Relaxed structures from a DFT study of SiH2Cl2 adsorbed on bare α-MoO3(010)

They can include metastable forms and reference structures, such as a clean host or a free molecule. Learned potentials proposed many of the starting structures, and made any amorphous part.

A slab (Cl2H2Mo18O54Si), relaxed in r2SCAN+rVV10 with the first 27 atoms held:
77
Lattice="11.0355 0 0 0 11.7096 0 0 0 27" pbc="T T F"
O 2.753 3.767 5
O 6.432 3.767 5
O 10.111 3.767 5
O 2.753 7.671 5
O 6.432 7.671 5
O 10.111 7.671 5
O 2.753 11.574 5
O 6.432 11.574 5
O 10.111 11.574 5
Mo 2.754 3.602 6.657
Mo 6.432 3.602 6.657
Mo 10.111 3.602 6.657
Mo 2.754 7.505 6.657
Mo 6.432 7.505 6.657
Mo 10.111 7.505 6.657
Mo 2.754 11.409 6.657
Mo 6.432 11.409 6.657
Mo 10.111 11.409 6.657
O 2.754 1.868 6.876
O 6.432 1.868 6.876
O 10.111 1.868 6.876
O 2.754 5.771 6.876
O 6.432 5.771 6.876
O 10.111 5.771 6.876
O 2.754 9.674 6.876
O 6.432 9.674 6.876
O 10.111 9.674 6.876
O 0.911 3.899 7.198
O 4.594 3.901 7.184
O 8.275 3.9 7.2
O 0.914 7.802 7.194
O 4.593 7.803 7.194
O 8.272 7.801 7.193
O 0.914 11.707 7.195
O 4.593 11.707 7.193
O 8.272 11.707 7.193
O 2.762 3.898 9.004
O 6.428 3.898 9.007
O 2.753 7.8 9.032
O 6.432 7.801 9.029
O 10.11 7.799 9.036
O 2.754 11.703 9.031
O 6.431 11.702 9.028
O 10.111 11.704 9.033
O 10.111 3.896 9.071
O 0.917 2.025 9.346
O 4.593 2.026 9.336
O 8.268 2.025 9.348
O 0.914 5.931 9.347
O 4.594 5.931 9.339
O 8.271 5.93 9.348
O 0.914 9.831 9.341
O 4.593 9.833 9.345
O 8.272 9.832 9.334
Mo 0.914 0.29 9.568
Mo 4.593 0.292 9.565
Mo 8.27 0.289 9.567
Mo 0.927 4.194 9.567
Mo 4.594 4.196 9.555
Mo 8.263 4.194 9.564
Mo 0.914 8.096 9.57
Mo 4.593 8.098 9.566
Mo 8.27 8.099 9.568
O 0.915 0.123 11.226
O 4.595 0.134 11.224
O 8.262 0.116 11.224
O 1.025 4.029 11.22
O 4.596 4.026 11.213
O 8.178 4.027 11.221
O 0.917 7.941 11.229
O 4.595 7.933 11.224
O 8.259 7.948 11.227
Cl 10.14 2.342 13.164
Cl 10.14 5.72 13.162
H 8 4.031 14.089
Si 9.47 4.031 14.104
H 10.026 4.032 15.468

A slab (Cl2H2Mo18O54Si), relaxed in r2SCAN+rVV10 with the first 27 atoms held:
77
Lattice="11.0355 0 0 0 11.7096 0 0 0 27" pbc="T T F"
O 2.753 3.767 5
O 6.432 3.767 5
O 10.111 3.767 5
O 2.753 7.671 5
O 6.432 7.671 5
O 10.111 7.671 5
O 2.753 11.574 5
O 6.432 11.574 5
O 10.111 11.574 5
Mo 2.754 3.602 6.657
Mo 6.432 3.602 6.657
Mo 10.111 3.602 6.657
Mo 2.754 7.505 6.657
Mo 6.432 7.505 6.657
Mo 10.111 7.505 6.657
Mo 2.754 11.409 6.657
Mo 6.432 11.409 6.657
Mo 10.111 11.409 6.657
O 2.754 1.868 6.876
O 6.432 1.868 6.876
O 10.111 1.868 6.876
O 2.754 5.771 6.876
O 6.432 5.771 6.876
O 10.111 5.771 6.876
O 2.754 9.674 6.876
O 6.432 9.674 6.876
O 10.111 9.674 6.876
O 0.915 3.9 7.193
O 4.593 3.9 7.192
O 8.272 3.901 7.19
O 0.914 7.803 7.191
O 4.594 7.803 7.194
O 8.271 7.805 7.198
O 0.914 11.706 7.191
O 4.595 11.705 7.195
O 8.27 11.704 7.198
O 2.753 3.896 9.03
O 6.432 3.897 9.028
O 10.112 3.897 9.028
O 2.752 7.802 9.025
O 6.433 7.802 9.037
O 10.111 7.801 9.024
O 2.752 11.703 9.026
O 6.435 11.702 9.047
O 10.11 11.704 9.024
O 0.914 2.026 9.343
O 4.595 2.026 9.339
O 8.271 2.031 9.323
O 0.915 5.931 9.342
O 4.593 5.929 9.338
O 8.272 5.928 9.33
O 0.913 9.833 9.338
O 4.593 9.833 9.354
O 8.274 9.83 9.374
Mo 0.915 0.291 9.565
Mo 4.589 0.292 9.571
Mo 8.275 0.3 9.564
Mo 0.915 4.195 9.566
Mo 4.593 4.194 9.566
Mo 8.272 4.195 9.561
Mo 0.914 8.098 9.564
Mo 4.59 8.096 9.569
Mo 8.274 8.091 9.566
O 0.911 0.125 11.222
O 4.559 0.14 11.229
O 8.303 0.165 11.227
O 0.913 4.032 11.223
O 4.594 4.033 11.223
O 8.272 4.033 11.219
O 0.912 7.937 11.222
O 4.567 7.922 11.224
O 8.289 7.896 11.223
H 6.484 9.915 11.888
Si 7.006 9.915 13.269
H 8.475 9.892 13.327
Cl 6.282 8.258 14.209
Cl 6.333 11.604 14.19

A slab (Cl2H2Mo18O54Si), relaxed in r2SCAN+rVV10 with the first 27 atoms held:
77
Lattice="11.0355 0 0 0 11.7096 0 0 0 27" pbc="T T F"
O 2.753 3.767 5
O 6.432 3.767 5
O 10.111 3.767 5
O 2.753 7.671 5
O 6.432 7.671 5
O 10.111 7.671 5
O 2.753 11.574 5
O 6.432 11.574 5
O 10.111 11.574 5
Mo 2.754 3.602 6.657
Mo 6.432 3.602 6.657
Mo 10.111 3.602 6.657
Mo 2.754 7.505 6.657
Mo 6.432 7.505 6.657
Mo 10.111 7.505 6.657
Mo 2.754 11.409 6.657
Mo 6.432 11.409 6.657
Mo 10.111 11.409 6.657
O 2.754 1.868 6.876
O 6.432 1.868 6.876
O 10.111 1.868 6.876
O 2.754 5.771 6.876
O 6.432 5.771 6.876
O 10.111 5.771 6.876
O 2.754 9.674 6.876
O 6.432 9.674 6.876
O 10.111 9.674 6.876
O 0.916 3.9 7.192
O 4.592 3.9 7.192
O 8.271 3.903 7.184
O 0.913 7.803 7.196
O 4.593 7.803 7.19
O 8.273 7.81 7.203
O 0.913 11.704 7.196
O 4.593 11.706 7.193
O 8.273 11.698 7.197
O 2.755 3.896 9.03
O 6.428 3.895 9.023
O 10.115 3.895 9.022
O 2.756 7.802 9.029
O 6.431 7.803 9.015
O 10.11 7.804 9.038
O 2.756 11.702 9.03
O 6.434 11.703 9.027
O 10.107 11.7 9.052
O 0.914 2.024 9.338
O 4.593 2.025 9.347
O 8.273 2.039 9.28
O 0.915 5.929 9.339
O 4.593 5.931 9.341
O 8.271 5.919 9.301
O 4.595 9.832 9.34
O 0.915 9.833 9.359
O 8.266 9.829 9.44
Mo 8.272 4.19 9.549
Mo 0.917 0.291 9.576
Mo 4.593 0.29 9.568
Mo 8.268 0.314 9.566
Mo 0.915 4.194 9.564
Mo 4.593 4.195 9.565
Mo 0.917 8.096 9.572
Mo 4.595 8.098 9.563
Mo 8.268 8.084 9.567
O 0.946 0.144 11.234
O 4.598 0.122 11.225
O 8.233 0.248 11.23
O 0.911 4.031 11.221
O 4.596 4.034 11.223
O 8.272 4.035 11.209
O 8.234 7.813 11.213
O 0.937 7.919 11.227
O 4.609 7.936 11.222
H 7.027 9.879 12.369
Cl 9.865 9.902 12.972
Si 7.9 9.834 13.554
H 7.705 8.613 14.351
Cl 7.477 11.461 14.706

A slab (Cl2H2Mo18O54Si), relaxed in r2SCAN+rVV10 with the first 27 atoms held:
77
Lattice="11.0355 0 0 0 11.7096 0 0 0 27" pbc="T T F"
O 2.753 3.767 5
O 6.432 3.767 5
O 10.111 3.767 5
O 2.753 7.671 5
O 6.432 7.671 5
O 10.111 7.671 5
O 2.753 11.574 5
O 6.432 11.574 5
O 10.111 11.574 5
Mo 2.754 3.602 6.657
Mo 6.432 3.602 6.657
Mo 10.111 3.602 6.657
Mo 2.754 7.505 6.657
Mo 6.432 7.505 6.657
Mo 10.111 7.505 6.657
Mo 2.754 11.409 6.657
Mo 6.432 11.409 6.657
Mo 10.111 11.409 6.657
O 2.754 1.868 6.876
O 6.432 1.868 6.876
O 10.111 1.868 6.876
O 2.754 5.771 6.876
O 6.432 5.771 6.876
O 10.111 5.771 6.876
O 2.754 9.674 6.876
O 6.432 9.674 6.876
O 10.111 9.674 6.876
O 0.915 3.9 7.192
O 4.593 3.901 7.191
O 8.272 3.901 7.191
O 0.915 7.803 7.192
O 4.593 7.805 7.195
O 8.271 7.804 7.195
O 0.915 11.706 7.189
O 4.595 11.704 7.198
O 8.269 11.704 7.198
O 2.753 3.897 9.027
O 6.432 3.896 9.024
O 10.111 3.897 9.027
O 2.753 7.802 9.029
O 6.432 7.804 9.032
O 10.111 7.802 9.028
O 2.753 11.704 9.023
O 10.112 11.704 9.022
O 6.432 11.702 9.055
O 0.915 2.026 9.339
O 4.594 2.027 9.322
O 8.271 2.026 9.324
O 0.914 5.93 9.342
O 4.594 5.928 9.335
O 8.271 5.928 9.336
O 0.915 9.835 9.342
O 4.591 9.835 9.37
O 8.273 9.835 9.366
Mo 0.915 0.291 9.565
Mo 4.587 0.296 9.567
Mo 8.278 0.295 9.567
Mo 0.914 4.195 9.565
Mo 4.593 4.194 9.56
Mo 8.271 4.194 9.56
Mo 0.915 8.099 9.567
Mo 4.592 8.096 9.569
Mo 8.273 8.096 9.569
O 0.915 0.13 11.222
O 4.546 0.165 11.23
O 8.319 0.16 11.229
O 0.914 4.03 11.222
O 4.596 4.025 11.217
O 8.268 4.025 11.217
O 0.914 7.936 11.224
O 4.59 7.905 11.223
O 8.276 7.909 11.223
H 6.426 9.995 11.875
Si 6.41 10.477 13.27
H 6.431 0.233 13.369
Cl 8.059 9.729 14.205
Cl 4.712 9.779 14.155

A slab (Cl2H2Mo18O54Si), relaxed in r2SCAN+rVV10 with the first 27 atoms held:
77
Lattice="11.0355 0 0 0 11.7096 0 0 0 27" pbc="T T F"
O 2.753 3.767 5
O 6.432 3.767 5
O 10.111 3.767 5
O 2.753 7.671 5
O 6.432 7.671 5
O 10.111 7.671 5
O 2.753 11.574 5
O 6.432 11.574 5
O 10.111 11.574 5
Mo 2.754 3.602 6.657
Mo 6.432 3.602 6.657
Mo 10.111 3.602 6.657
Mo 2.754 7.505 6.657
Mo 6.432 7.505 6.657
Mo 10.111 7.505 6.657
Mo 2.754 11.409 6.657
Mo 6.432 11.409 6.657
Mo 10.111 11.409 6.657
O 2.754 1.868 6.876
O 6.432 1.868 6.876
O 10.111 1.868 6.876
O 2.754 5.771 6.876
O 6.432 5.771 6.876
O 10.111 5.771 6.876
O 2.754 9.674 6.876
O 6.432 9.674 6.876
O 10.111 9.674 6.876
O 0.915 3.866 7.215
O 4.587 3.892 7.175
O 8.277 3.892 7.174
O 0.915 7.777 7.207
O 4.586 7.806 7.176
O 8.277 7.802 7.182
O 4.576 11.691 7.169
O 8.286 11.689 7.179
O 0.914 11.708 7.294
H 1.95 9.706 8.808
O 2.742 0.02 8.981
O 2.777 3.906 9.032
O 6.434 3.899 8.988
O 10.088 3.904 9.028
O 2.756 7.767 9.043
O 6.422 7.834 9.013
O 10.13 11.647 9.047
O 6.418 11.691 9.028
O 10.108 7.836 9.055
O 8.267 1.961 9.343
O 1.097 9.76 9.268
O 4.552 9.812 9.348
O 0.893 1.921 9.44
O 4.611 1.986 9.355
O 0.892 5.83 9.441
O 4.621 5.925 9.365
O 8.255 5.928 9.367
O 8.251 9.817 9.365
Mo 0.904 0.145 9.48
Mo 4.593 0.237 9.577
Mo 8.253 0.21 9.593
Mo 0.915 3.927 9.627
Mo 4.595 4.158 9.567
Mo 8.275 4.153 9.562
Mo 0.895 7.652 9.622
Mo 4.591 8.04 9.585
Mo 8.264 8.042 9.591
O 4.516 0.1 11.239
O 4.588 3.997 11.227
O 8.28 3.984 11.22
O 4.587 7.919 11.248
O 8.268 0.109 11.257
O 0.918 3.873 11.283
O 0.876 7.845 11.273
O 8.267 7.913 11.252
O 0.946 11.649 11.278
H 2.277 9.968 12.624
Si 1.209 10.958 12.773
Cl 10.495 10.13 13.324
Cl 1.753 0.753 13.995

A slab (Cl2H2Mo18O54Si), relaxed in r2SCAN+rVV10 with the first 27 atoms held:
77
Lattice="11.0355 0 0 0 11.7096 0 0 0 27" pbc="T T F"
O 2.753 3.767 5
O 6.432 3.767 5
O 10.111 3.767 5
O 2.753 7.671 5
O 6.432 7.671 5
O 10.111 7.671 5
O 2.753 11.574 5
O 6.432 11.574 5
O 10.111 11.574 5
Mo 2.754 3.602 6.657
Mo 6.432 3.602 6.657
Mo 10.111 3.602 6.657
Mo 2.754 7.505 6.657
Mo 6.432 7.505 6.657
Mo 10.111 7.505 6.657
Mo 2.754 11.409 6.657
Mo 6.432 11.409 6.657
Mo 10.111 11.409 6.657
O 2.754 1.868 6.876
O 6.432 1.868 6.876
O 10.111 1.868 6.876
O 2.754 5.771 6.876
O 6.432 5.771 6.876
O 10.111 5.771 6.876
O 2.754 9.674 6.876
O 6.432 9.674 6.876
O 10.111 9.674 6.876
O 0.919 3.885 7.196
O 4.584 3.888 7.181
O 8.276 3.888 7.182
O 0.915 7.794 7.216
O 4.587 7.801 7.173
O 8.278 7.801 7.172
O 4.578 11.695 7.164
O 8.29 11.691 7.181
O 0.911 11.662 7.311
H 1.942 1.936 8.787
O 6.418 0.003 9.021
O 2.756 3.918 9.018
O 6.422 3.866 9.011
O 10.106 3.851 9.043
O 2.778 7.8 9.038
O 6.435 7.822 8.99
O 10.087 7.798 9.035
O 2.744 11.654 9.013
O 10.132 0.03 9.077
O 1.099 1.935 9.268
O 4.556 1.964 9.346
O 8.246 1.97 9.361
O 0.894 5.849 9.435
O 4.624 5.9 9.37
O 8.253 5.879 9.364
O 0.888 9.763 9.431
O 4.606 9.828 9.353
O 8.274 9.835 9.357
Mo 0.902 11.533 9.493
Mo 4.593 0.204 9.59
Mo 8.245 0.209 9.604
Mo 0.898 4.021 9.612
Mo 4.594 4.146 9.572
Mo 8.262 4.122 9.583
Mo 0.915 7.748 9.622
Mo 8.277 8.049 9.568
Mo 4.593 8.051 9.573
O 4.572 3.977 11.232
O 8.269 3.978 11.244
O 4.588 7.914 11.233
O 8.279 7.904 11.227
O 0.962 0.065 11.283
O 4.54 0.087 11.255
O 8.243 0.087 11.265
O 0.877 3.877 11.268
O 0.919 7.863 11.275
H 2.312 1.786 12.558
Si 1.274 0.773 12.763
Cl 10.566 1.566 13.377
Cl 1.907 11.003 13.97
